Relaxed point defects in Si2BP (I-42d)

Each is one defect in a periodic cell, named by the atoms that it adds and removes. Nearby atoms may have rearranged, and its site needn't be the most stable one. Unless it was free, the lattice is the bulk crystal's, which may come from another functional.

Al in place of one Si atom (AlB32P32Si63, charge -1), relaxed in r2SCAN:
128
Lattice="0 -9.9324 -9.8626 -9.9324 0 -9.8626 9.9324 0 -9.8626" pbc="T T T"
P -2.472 -9.93 -27.126
Si -1.253 -8.425 -25.879
P 0.001 -9.929 -24.667
B 2.483 -7.449 -24.653
B -2.497 -7.45 -24.637
Si -3.489 -8.692 -23.419
Si 1.482 -8.696 -23.429
Si -1.482 -6.202 -23.426
P -4.963 -7.455 -22.196
P 0.001 -7.45 -22.195
B -2.482 -4.966 -22.185
B 2.483 -4.964 -22.185
Si -6.206 -8.918 -20.953
Si -1.237 -8.93 -20.959
Si 3.731 -8.931 -20.96
Si -3.729 -5.967 -20.961
Si 1.237 -5.966 -20.959
Si -1.238 -3.96 -20.96
P -2.483 -7.449 -19.728
P 2.484 -7.449 -19.729
B -4.96 -4.96 -19.721
B 0 -4.964 -19.719
B 4.967 -4.965 -19.718
Al -8.984 -8.687 -18.496
Si -3.97 -8.685 -18.492
Si 1.002 -8.687 -18.492
Si 5.976 -8.688 -18.492
Si -5.961 -6.211 -18.512
Si -1.001 -6.21 -18.493
Si 3.968 -6.212 -18.492
Si -3.967 -3.719 -18.498
Si 1.002 -3.713 -18.495
Si -0.995 -1.249 -18.512
B 4.967 -7.451 -17.254
B -4.967 -7.445 -17.254
B 0 -7.449 -17.253
P -7.446 -4.975 -17.265
P -2.484 -4.964 -17.263
P 2.484 -4.964 -17.265
B -4.966 -2.484 -17.252
B 0.004 -2.478 -17.253
B 4.97 -2.487 -17.254
B 9.875 -7.386 -17.193
P 2.509 -0.018 -17.244
Si -6.215 -8.462 -16.032
Si -1.246 -8.453 -16.026
Si 3.722 -8.451 -16.025
Si -8.702 -6.454 -16.028
Si -3.72 -6.449 -16.028
Si 1.248 -6.445 -16.028
Si 6.216 -6.447 -16.03
Si -6.215 -3.487 -16.029
Si -1.242 -3.48 -16.029
Si 3.721 -3.48 -16.025
Si -3.714 -1.477 -16.033
Si 1.265 -1.478 -16.029
P -4.965 -9.927 -14.799
B -2.482 -7.449 -14.786
B 2.483 -7.449 -14.787
P -9.924 -4.962 -14.792
P -4.965 -4.966 -14.797
P 0 -4.965 -14.797
P 4.967 -4.967 -14.8
B -7.449 -2.485 -14.786
B -2.482 -2.482 -14.787
B 2.481 -2.487 -14.783
Si -3.489 -8.7 -13.569
Si 1.483 -8.695 -13.558
Si -6.452 -6.205 -13.562
Si -1.476 -6.209 -13.555
Si 3.486 -6.203 -13.56
Si -8.458 -3.73 -13.562
Si -3.481 -3.73 -13.56
Si 1.487 -3.729 -13.563
Si 6.451 -3.73 -13.565
Si -6.452 -1.235 -13.558
Si -1.477 -1.232 -13.564
Si 3.485 -1.237 -13.564
P 0.003 -7.455 -12.324
P -4.965 -7.448 -12.332
B -2.481 -4.968 -12.319
B 2.483 -4.96 -12.33
P -9.925 -2.492 -12.341
P -4.966 -2.483 -12.331
P 0 -2.485 -12.332
P 4.967 -2.484 -12.335
B -7.451 0.001 -12.317
B -2.484 0 -12.322
B 2.482 0 -12.322
B 7.435 0 -12.337
Si -1.244 -8.959 -11.107
Si -3.724 -5.973 -11.087
Si 1.259 -5.971 -11.095
Si -6.207 -3.961 -11.091
Si -1.232 -3.971 -11.091
Si 3.731 -3.967 -11.1
Si -8.713 -0.996 -11.094
Si -3.73 -0.999 -11.092
Si 1.238 -1.004 -11.095
Si 6.205 -1.004 -11.097
P -2.472 -7.456 -9.866
P 2.513 -7.428 -9.884
B 0.008 -4.973 -9.856
P -7.45 -2.474 -9.865
P -2.485 -2.486 -9.866
P 2.485 -2.485 -9.867
P 7.439 -2.49 -9.859
B 9.874 -0.065 -9.916
B -4.968 -0.001 -9.854
B 0 0 -9.856
B 4.967 0.001 -9.857
Si -0.99 -6.216 -8.613
Si -3.968 -3.721 -8.62
Si 1.005 -3.727 -8.627
Si -5.965 -1.244 -8.612
Si -1.001 -1.249 -8.631
Si 3.968 -1.248 -8.632
P -2.49 -4.963 -7.412
B 0.002 -2.485 -7.391
P -2.483 0 -7.403
P 2.485 -0.001 -7.402
Si -1.246 -3.492 -6.167
Si -3.722 -1.483 -6.165
Si 1.247 -1.484 -6.164
B -2.481 -2.484 -4.929
P 0.001 -0.001 -4.936
P 4.967 -0.002 -4.934
Si -1.483 -1.241 -3.698

One Si vacancy (B20P20Si39), relaxed in r2SCAN:
79
Lattice="4.9662 0 9.8626 4.9662 9.9324 0 -19.8648 -14.8986 0" pbc="T T T"
B -14.895 -9.941 0.001
P -12.393 -7.456 0.02
B -9.952 -4.961 0.011
B -4.955 -0.001 0.001
P -17.515 -12.464 0.092
Si -15.936 -11.223 1.174
Si -13.897 -8.704 1.23
Si -8.946 -3.721 1.226
Si -5.962 -1.242 1.233
Si -3.973 1.251 1.233
Si -0.984 3.755 1.177
Si 1.012 6.208 1.242
Si -10.97 -6.162 1.289
Si 3.988 8.666 1.29
P -12.545 -4.92 2.374
P -12.413 -9.94 2.468
B -14.868 -7.466 2.491
B -9.93 -7.447 2.466
P -7.44 -4.966 2.464
B -9.949 -2.491 2.454
B -4.955 -2.48 2.466
P -2.48 0.003 2.46
P 2.514 4.97 2.454
B -0.174 2.707 2.669
Si -16.19 -13.468 3.628
Si -13.67 -11.43 3.687
Si -11.166 -8.451 3.699
Si -8.691 -6.451 3.699
Si -13.588 -6.435 3.674
Si -6.201 -3.479 3.694
Si -3.714 -1.489 3.705
Si -1.257 1.434 3.744
Si 1.303 3.522 3.735
Si 3.742 6.445 3.708
P -14.885 -9.936 4.934
B -12.404 -7.461 4.936
P -9.935 -4.956 4.911
P -4.962 -4.95 4.944
B -7.448 -2.484 4.927
B -2.469 -2.483 4.936
P -4.958 -0.006 4.929
P 0.027 -0.023 4.931
B 2.513 2.47 4.928
B -7.455 -7.436 4.953
Si -11.403 -6.207 6.145
Si -13.396 -8.693 6.162
Si -6.434 -6.201 6.177
Si -8.447 -3.732 6.156
Si -3.474 -3.71 6.182
Si -6.44 -1.246 6.166
Si -1.471 -1.242 6.17
Si -3.476 1.226 6.171
Si 1.484 1.253 6.15
Si 3.497 3.723 6.163
P -14.867 -12.395 7.393
B -12.403 -9.926 7.386
P -9.934 -7.455 7.389
B -7.423 -4.945 7.399
P -4.974 -2.49 7.413
P 0.017 -2.483 7.395
B -2.472 -0.004 7.402
B 2.478 -0.009 7.375
P 0.01 2.484 7.403
B 2.491 4.964 7.398
Si -11.159 -8.946 8.629
Si -8.628 -6.002 8.596
Si -3.739 -5.942 8.635
Si -1.229 -3.962 8.624
Si -3.723 -1.003 8.629
Si 1.251 -0.998 8.633
Si -1.235 0.999 8.635
Si 3.71 1.056 8.584
Si -6.258 -3.911 8.698
Si 6.277 3.948 8.651
B -10.104 -5.183 9.66
B 5 4.985 9.835
P -2.477 -2.486 9.861
P 2.481 2.491 9.861
P 7.47 7.451 9.86
